Relaxed structures from a DFT study of an O vacancy holding one H in amorphous In-Ga-Zn oxide (In:Ga:Zn = 2:3:1)

They can include metastable forms and reference structures, such as a clean host or a free molecule. Learned potentials proposed many of the starting structures, and made any amorphous part.

A periodic cell (Ga36HIn24O101Zn12, charge +1), relaxed in HSE06:
174
Lattice="12.9451 0 0 0 12.9451 0 0 0 12.9451" pbc="T T T"
Ga 3.483 9.222 0.034
In 0.023 3.465 0.21
O 0.461 1.351 0.254
O 10.261 9.186 0.263
O 12.005 5.331 0.391
In 2.841 5.734 0.416
O 5.7 0.128 0.507
Zn 5.003 3.45 0.526
O 0.698 11.578 0.537
O 6.951 3.43 0.612
In 7.767 0.221 0.684
O 6.499 6.277 0.716
Ga 12.743 6.983 0.702
O 9.229 1.79 0.912
O 1.659 4.124 1.232
O 0.03 9.222 1.365
In 2.052 0.827 1.465
O 1.473 6.955 1.538
In 8.044 7.603 1.532
O 6.834 9.29 1.504
O 3.891 2.167 1.634
In 11.027 1.125 1.824
O 4.158 4.838 1.839
O 8.964 5.316 1.867
O 3.128 9.484 1.879
O 11.818 3.017 1.995
Ga 10.938 8.946 1.963
O 8.454 11.747 2.032
Ga 7.916 2.769 2.05
O 11.608 7.201 2.174
Ga 12.863 11.236 2.214
In 10.988 5.091 2.256
In 5.162 0.641 2.506
Ga 2.882 3.574 2.532
Ga 1.497 8.717 2.486
O 11.135 10.705 2.509
O 7.12 1.232 2.571
Zn 5.527 5.825 2.716
Ga 7.137 10.629 2.704
O 12.697 0.077 2.768
O 3.162 12.6 2.826
O 9.368 8.465 2.867
Ga 3.747 10.811 3.024
O 5.493 11.418 3.066
O 1.843 2.091 3.273
Zn 0.956 5.924 3.355
O 1.075 10.405 3.368
O 8.972 3.345 3.478
O 6.517 4.196 3.508
O 7.215 6.737 3.475
Zn 0.082 2.997 3.604
Ga 8.236 5.12 3.642
In 9.731 11.669 3.738
O 10.331 0.742 3.777
O 12.325 4.841 3.866
O 2.306 4.672 3.991
O 1.181 7.741 4.022
O 8.151 10.447 4.264
O 4.582 6.521 4.412
O 4.88 1.634 4.469
O 9.726 5.941 4.532
Ga 9.642 7.812 4.534
Ga 12.311 0.165 4.644
In 2.774 0.859 4.782
Ga 5.694 3.294 4.836
O 3.289 10.292 4.777
In 9.087 1.959 5.017
O 11.133 8.753 5.11
Ga 1.502 10.776 5.113
O 12.58 1.901 5.172
Ga 3.389 5.443 5.233
In 6.263 7.187 5.338
Ga 12.893 8.168 5.276
O 11.248 11.73 5.268
O 1.114 12.544 5.298
O 7.94 0.314 5.529
O 5.879 9.167 5.546
In 11.255 4.976 5.766
O 8.356 8.094 5.895
Ga 7.529 9.977 5.891
O 4.473 4.115 5.955
Ga 4.639 10.598 6.023
O 6.95 2.772 6.099
O 4.008 12.563 6.069
In 5.928 0.639 6.179
O 10.104 3.297 6.203
O 12.603 6.627 6.155
O 0.556 9.665 6.248
O 6.333 11.415 6.433
O 2.342 1.966 6.641
O 7.299 5.641 6.624
Ga 0.519 2.36 6.713
In 11.354 10.25 6.674
O 0.108 4.131 6.834
O 2.533 6.019 6.782
O 8.966 10.656 7.067
Ga 8.472 12.512 7.141
Ga 8.633 6.762 7.247
Ga 0.798 5.759 7.289
O 9.94 0.595 7.419
Zn 3.708 3.156 7.48
O 10.281 6.055 7.453
Ga 6.899 3.962 7.555
H 5.987 6.361 7.698
Zn 3.108 0.331 7.752
O 4.931 1.573 7.835
O 5.407 7.134 7.826
O 4.275 10.204 7.81
In 10.112 2.565 8.126
O 12.856 1.479 8.189
Zn 3.582 6.557 8.303
O 11.036 8.776 8.259
Zn 5.846 11.204 8.391
O 7.164 12.83 8.432
O 11.851 11.335 8.505
O 2.069 11.835 8.455
O 8.175 3.09 8.684
Ga 11.338 6.908 8.704
In 2.424 9.845 8.676
Zn 0.404 12.609 8.737
O 8.201 7.686 8.754
O 0.2 6.474 8.881
In 9.008 9.609 9.002
O 3.566 4.509 9.125
Zn 10.584 12.718 9.069
O 11.296 3.949 9.164
O 3 7.972 9.398
O 6.98 10.091 9.448
Ga 5.474 4.531 9.542
In 6.313 8.041 9.56
O 0.622 9.27 9.566
O 3.178 1.403 9.677
Ga 5.012 1.37 9.677
Ga 11.891 9.908 9.749
O 10.609 1.415 10.003
In 12.491 2.413 10.035
O 9.446 11.505 10.039
O 5.885 2.849 10.432
O 10.725 6.412 10.446
In 7.538 12.293 10.418
Ga 7.757 2.736 10.453
O 5.821 6.06 10.535
In 1.256 7.535 10.547
O 5.394 12.708 10.535
O 10.307 9.195 10.638
O 0.451 0.405 10.682
Ga 10.568 4.594 10.726
Ga 2.668 4.328 10.79
Ga 2.09 1.214 11.111
O 1.38 2.991 11.053
O 8.809 4.094 11.215
O 8.1 1.179 11.361
O 1.75 5.78 11.481
O 12.169 10.87 11.464
O 6.366 8.425 11.562
O 11.412 3.216 11.765
Ga 10.454 7.761 11.835
Zn 10.028 1.631 11.906
O 12.466 7.921 12.045
O 1.948 9.178 11.996
O 3.976 4.336 12.064
In 10.009 10.923 12.112
Ga 5.59 6.907 12.198
Ga 4.575 12.385 12.21
O 7.905 11.408 12.297
Ga 12.713 12.692 12.303
O 2.967 0.318 12.442
O 4.621 10.569 12.49
Ga 0.336 9.805 12.56
O 9.023 6.924 12.658
Zn 6.55 9.988 12.651
O 10.913 12.889 12.826
In 8.073 5.065 12.89
O 3.986 7.449 12.868

A periodic cell (Ga36HIn24O101Zn12, charge +1), relaxed in r2SCAN:
174
Lattice="12.9451 0 0 0 12.9451 0 0 0 12.9451" pbc="T T T"
Ga 3.472 9.24 0.057
In 12.937 3.473 0.243
O 10.262 9.16 0.302
O 0.238 1.294 0.379
O 11.941 5.337 0.391
In 2.814 5.697 0.351
O 5.721 0.222 0.482
O 6.895 3.48 0.532
Zn 4.964 3.42 0.609
O 0.711 11.582 0.563
In 7.797 0.246 0.687
Ga 12.72 6.965 0.715
O 9.247 1.821 0.883
O 6.425 6.443 0.896
O 1.627 4.152 1.266
O 0.035 9.234 1.408
O 6.852 9.313 1.423
O 1.465 6.945 1.537
In 1.884 0.709 1.55
In 8.068 7.603 1.597
In 11.133 1.109 1.733
O 3.866 2.171 1.68
O 4.137 4.862 1.791
O 8.856 5.411 1.815
Ga 7.921 2.864 1.948
O 3.131 9.466 1.91
O 11.787 3.05 2.045
Ga 10.938 8.939 2.01
O 8.437 11.764 2.043
O 11.594 7.193 2.193
Ga 12.865 11.182 2.239
In 10.893 5.09 2.282
In 5.173 0.654 2.501
Ga 2.848 3.561 2.539
Ga 1.502 8.684 2.528
O 11.116 10.718 2.511
O 7.155 1.326 2.594
Ga 7.127 10.611 2.68
O 12.788 0.039 2.803
Zn 5.472 5.925 2.755
O 9.366 8.491 2.926
O 3.154 12.588 2.865
Ga 3.748 10.8 3.061
O 5.495 11.429 3.054
O 1.782 2.08 3.294
Zn 0.938 5.895 3.337
O 9.002 3.441 3.388
O 6.475 4.216 3.441
O 1.077 10.376 3.419
Ga 8.165 5.197 3.618
O 10.386 0.735 3.69
Zn 0.039 3.019 3.652
O 7.163 6.79 3.664
In 9.705 11.669 3.759
O 12.293 4.86 3.897
O 2.276 4.629 4.008
O 1.174 7.694 4.059
O 8.128 10.418 4.255
O 4.883 1.621 4.466
O 9.737 5.952 4.489
O 4.508 6.515 4.462
Ga 9.597 7.822 4.599
Ga 12.327 0.157 4.658
In 2.786 0.866 4.789
In 9.01 1.899 4.77
Ga 5.681 3.304 4.784
O 3.29 10.265 4.816
O 11.146 8.719 5.15
O 12.5 1.905 5.219
Ga 1.507 10.776 5.157
Ga 3.349 5.386 5.273
O 11.255 11.721 5.258
Ga 12.916 8.131 5.35
O 1.121 12.554 5.361
O 8.03 0.204 5.455
O 5.867 9.172 5.522
In 6.115 7.118 5.612
In 11.213 5.054 5.778
O 7.061 2.656 5.873
Ga 7.53 9.949 5.896
O 4.522 4.099 5.96
O 8.356 8.12 5.99
Ga 4.668 10.569 6.046
In 5.973 0.612 6.14
O 4.028 12.533 6.058
O 9.762 3.385 6.239
O 12.624 6.62 6.284
O 0.583 9.654 6.305
O 6.357 11.418 6.45
O 7.498 5.53 6.599
O 2.362 2.017 6.662
Ga 0.539 2.366 6.72
In 11.34 10.246 6.688
O 12.897 4.098 6.812
O 2.521 5.817 6.883
Ga 7.994 3.827 6.957
O 8.998 10.658 7.074
Ga 8.539 12.514 7.124
O 10.058 0.525 7.403
Ga 0.778 5.639 7.428
Ga 8.57 6.828 7.379
O 10.226 6.067 7.511
Zn 3.795 3.244 7.552
Zn 3.126 0.366 7.707
O 5.442 7.165 7.709
O 4.897 1.545 7.793
O 4.366 10.191 7.884
In 10.393 2.444 8.097
O 12.791 1.498 8.189
Zn 3.742 6.488 8.256
O 11.029 8.781 8.291
O 7.213 0.016 8.38
Zn 5.817 11.413 8.394
O 11.907 11.326 8.516
O 2.127 11.879 8.463
O 8.372 3.067 8.578
In 2.442 9.844 8.641
Ga 11.338 6.923 8.725
Zn 0.437 12.625 8.748
O 8.066 7.779 8.83
O 0.183 6.506 8.948
In 8.991 9.628 9.043
H 1.403 4.155 9.083
Zn 10.635 12.675 9.11
O 11.362 3.947 9.18
O 3.88 4.585 9.181
In 6.035 8.361 9.266
O 3.075 7.948 9.36
O 6.973 10.284 9.435
Ga 5.01 1.379 9.632
O 0.659 9.288 9.564
O 3.184 1.586 9.746
Ga 11.909 9.893 9.761
O 10.695 1.37 10.034
In 12.562 2.422 10.112
O 9.458 11.511 10.054
O 5.997 2.828 10.261
Ga 7.852 2.763 10.319
Ga 2.3 4.298 10.441
In 7.549 12.331 10.393
O 10.704 6.417 10.463
In 1.311 7.558 10.544
O 5.359 12.719 10.509
Ga 5.099 4.414 10.589
O 0.519 0.383 10.701
Ga 10.577 4.594 10.732
O 10.313 9.204 10.669
Ga 2.143 1.229 11.185
O 8.83 4.088 11.177
O 6.224 5.694 11.17
O 8.124 1.219 11.289
O 1.31 2.924 11.343
O 6.164 8.513 11.337
O 1.762 5.766 11.453
O 12.186 10.857 11.476
O 11.382 3.215 11.788
Ga 10.421 7.753 11.85
Zn 10.017 1.661 11.897
O 3.852 4.098 11.911
O 1.954 9.198 11.996
O 12.474 7.931 12.061
In 9.989 10.904 12.145
Ga 4.574 12.413 12.236
Ga 5.645 7.075 12.298
O 7.879 11.429 12.289
Ga 12.689 12.645 12.28
O 2.943 0.304 12.529
O 4.619 10.604 12.55
O 8.896 7.009 12.592
Ga 0.328 9.774 12.581
Zn 6.545 9.99 12.563
In 7.865 5.186 12.701
O 3.94 7.45 12.816
O 10.868 12.84 12.799

A periodic cell (Ga36HIn24O101Zn12, charge +1), relaxed in HSE06:
174
Lattice="12.9451 0 0 0 12.9451 0 0 0 12.9451" pbc="T T T"
Ga 3.465 9.236 0.041
In 12.936 3.456 0.242
In 2.803 5.697 0.342
O 10.27 9.187 0.281
O 0.299 1.297 0.381
O 11.972 5.325 0.396
O 5.715 0.196 0.499
O 6.902 3.501 0.549
O 0.696 11.564 0.549
Zn 4.964 3.442 0.618
In 7.783 0.224 0.706
Ga 12.725 6.968 0.7
O 9.229 1.79 0.884
O 6.442 6.433 0.912
O 1.633 4.138 1.246
O 0.03 9.221 1.387
O 6.865 9.311 1.439
In 1.948 0.771 1.532
O 1.464 6.942 1.523
In 8.06 7.597 1.618
O 3.864 2.18 1.688
In 11.099 1.103 1.756
O 4.126 4.878 1.79
O 8.875 5.386 1.825
Ga 7.926 2.846 1.942
O 3.129 9.471 1.89
O 11.773 3.032 2.027
Ga 10.935 8.936 1.985
O 8.431 11.758 2.054
O 11.584 7.191 2.162
Ga 12.865 11.198 2.224
In 10.908 5.097 2.253
In 5.17 0.655 2.507
Ga 2.845 3.585 2.539
Ga 1.497 8.691 2.498
O 11.13 10.697 2.522
O 7.134 1.322 2.575
Ga 7.121 10.613 2.693
O 12.738 0.043 2.801
Zn 5.469 5.918 2.785
O 3.156 12.601 2.846
O 9.375 8.479 2.919
Ga 3.736 10.808 3.038
O 5.485 11.426 3.044
O 1.79 2.093 3.296
Zn 0.932 5.906 3.348
O 8.966 3.415 3.403
O 1.095 10.394 3.378
O 6.461 4.231 3.478
Zn 0.021 3.002 3.64
Ga 8.169 5.184 3.617
O 10.336 0.726 3.695
O 7.181 6.786 3.672
In 9.721 11.649 3.744
O 12.279 4.851 3.873
O 2.29 4.658 4.004
O 1.148 7.718 4.028
O 8.134 10.426 4.257
O 4.883 1.624 4.465
O 9.729 5.945 4.508
O 4.536 6.501 4.509
Ga 9.588 7.813 4.594
Ga 12.33 0.145 4.661
In 2.777 0.874 4.779
In 8.993 1.893 4.791
Ga 5.673 3.304 4.806
O 3.289 10.267 4.789
Ga 1.507 10.768 5.122
O 12.504 1.891 5.216
O 11.126 8.712 5.163
Ga 3.353 5.382 5.294
Ga 12.898 8.136 5.329
O 11.241 11.727 5.263
O 1.125 12.543 5.333
O 7.989 0.233 5.489
O 5.872 9.166 5.529
In 6.135 7.125 5.632
In 11.222 5.052 5.766
O 7.044 2.668 5.896
Ga 7.526 9.957 5.891
O 4.491 4.071 5.974
O 8.351 8.117 5.991
Ga 4.657 10.564 6.022
O 4.015 12.539 6.015
In 5.946 0.604 6.136
O 9.758 3.378 6.246
O 12.646 6.605 6.231
O 0.555 9.667 6.256
O 6.339 11.416 6.431
O 7.502 5.537 6.627
O 2.346 1.995 6.658
Ga 0.529 2.366 6.723
In 11.352 10.249 6.68
O 12.904 4.104 6.796
O 2.525 5.85 6.888
Ga 7.994 3.83 6.961
O 8.981 10.66 7.074
Ga 8.517 12.513 7.131
O 10.023 0.536 7.418
Ga 0.777 5.652 7.41
Ga 8.604 6.823 7.363
O 10.26 6.075 7.492
Zn 3.784 3.213 7.574
Zn 3.127 0.325 7.67
O 4.879 1.498 7.806
O 5.479 7.183 7.756
O 4.311 10.242 7.838
In 10.372 2.443 8.111
O 12.789 1.507 8.196
Zn 3.752 6.524 8.26
O 11.038 8.794 8.284
Zn 5.838 11.335 8.379
O 7.199 12.909 8.399
O 11.903 11.332 8.51
O 2.13 11.896 8.517
O 8.371 3.084 8.586
Ga 11.331 6.933 8.734
In 2.464 9.867 8.695
O 8.163 7.751 8.847
Zn 0.434 12.634 8.772
O 0.173 6.519 8.925
In 9.012 9.64 9.029
H 1.41 4.158 9.064
Zn 10.622 12.675 9.104
O 11.347 3.933 9.185
O 3.88 4.599 9.191
In 6.167 8.255 9.342
O 3.047 7.962 9.36
O 6.987 10.224 9.432
Ga 5.006 1.372 9.648
O 0.66 9.299 9.561
O 3.203 1.648 9.792
Ga 11.915 9.904 9.754
O 10.704 1.369 10.031
In 12.553 2.426 10.111
O 9.448 11.512 10.056
O 5.997 2.835 10.248
Ga 7.846 2.777 10.323
Ga 2.302 4.307 10.432
In 7.546 12.335 10.401
O 10.704 6.414 10.465
In 1.301 7.558 10.525
O 5.369 12.727 10.533
Ga 5.095 4.413 10.592
O 0.52 0.402 10.715
Ga 10.571 4.591 10.732
O 10.319 9.21 10.656
Ga 2.139 1.253 11.195
O 8.823 4.099 11.184
O 6.215 5.698 11.178
O 8.129 1.226 11.266
O 1.292 2.944 11.327
O 1.78 5.783 11.437
O 6.207 8.484 11.383
O 12.182 10.867 11.465
O 11.378 3.215 11.788
Ga 10.419 7.766 11.844
Zn 10.017 1.651 11.894
O 3.858 4.111 11.92
O 1.946 9.194 11.989
O 12.465 7.926 12.051
In 10.004 10.919 12.126
Ga 4.575 12.406 12.239
Ga 5.642 7.059 12.332
O 7.893 11.438 12.287
Ga 12.706 12.659 12.294
O 2.953 0.312 12.521
O 4.618 10.592 12.526
O 8.923 7.002 12.629
Ga 0.321 9.777 12.569
Zn 6.553 9.993 12.584
In 7.878 5.192 12.714
O 3.942 7.448 12.826
O 10.89 12.851 12.814
